Relaxed structures from a DFT study of the aqueous cleavage of the Si-O bond of Si(OH)3-OH by HO2⁻ (keeping its O-O bond); 3 further explicit waters

They can include metastable forms and fragments. Learned potentials proposed many of the starting structures.

The reactants' complex (11 H, 9 O and 1 Si atoms, charge -1, singlet), relaxed in B3LYP-D4 in a continuum of water:
21
pbc="F F F"
O 2.024 -0.411 0.974
Si 1.418 1.114 0.701
O 1.874 1.62 -0.799
O -0.155 1.128 0.967
O 2.296 2.166 1.642
O -0.201 -1.904 1.775
O -0.976 -0.85 2.393
O 0.28 0.728 -2.853
O -1.731 -2.234 -0.4
O -1.688 0.414 -0.995
H 1.334 -1.06 1.238
H 1.349 1.279 -1.564
H -1.127 0.751 -0.212
H 2.276 2.004 2.596
H -0.672 -0.023 1.865
H -0.52 0.584 -2.289
H -0.739 -2.116 0.957
H 0.525 -0.153 -3.175
H -1.291 -2.697 -1.129
H -1.781 -1.285 -0.685
H -2.497 0.946 -1.008

The products' complex (11 H, 9 O and 1 Si atoms, charge -1, singlet), relaxed in B3LYP-D4 in a continuum of water:
21
pbc="F F F"
O 0.134 2.589 1.884
Si -0.179 1.106 1.221
O -1.061 0.355 2.385
O 1.071 0.298 0.69
O 2.104 0.722 -1.661
O -1.24 1.556 -0.036
O -1.773 0.344 -0.648
O -0.253 0.132 -2.835
O -1.166 -2.361 2.12
O 0.798 -2.269 0.234
H 0.796 3.137 1.437
H -1.132 -0.631 2.322
H 1.73 0.612 -0.725
H 2.351 1.655 -1.732
H -1.224 0.274 -1.482
H -0.473 0.799 -3.503
H 0.646 0.389 -2.493
H -0.493 -2.445 1.394
H -2.005 -2.634 1.719
H 0.452 -2.352 -0.667
H 0.92 -1.276 0.377

An intermediate (11 H, 9 O and 1 Si atoms, charge -1, singlet), relaxed in B3LYP-D4 in a continuum of water:
21
pbc="F F F"
O -1.006 1.027 -0.506
Si 0.505 1.753 -0.25
O 0.756 2.57 1.198
O -0.005 3.18 -1.091
O 1.766 1.48 -1.34
O 0.651 -0.06 1.897
O 1.079 0.159 0.528
O -1.877 -0.828 1.275
O 1.057 -2.202 -0.723
O -1.324 -3.268 0.063
H -1.636 1.624 -0.935
H 0.93 1.954 1.929
H 0.684 3.851 -1.182
H 2.358 0.756 -1.087
H 1.059 -1.308 -0.278
H -1.719 -0.178 0.549
H -1.772 -1.711 0.849
H 1.099 -2.009 -1.672
H -0.461 -2.934 -0.294
H -0.276 -0.41 1.789
H -1.87 -3.446 -0.718
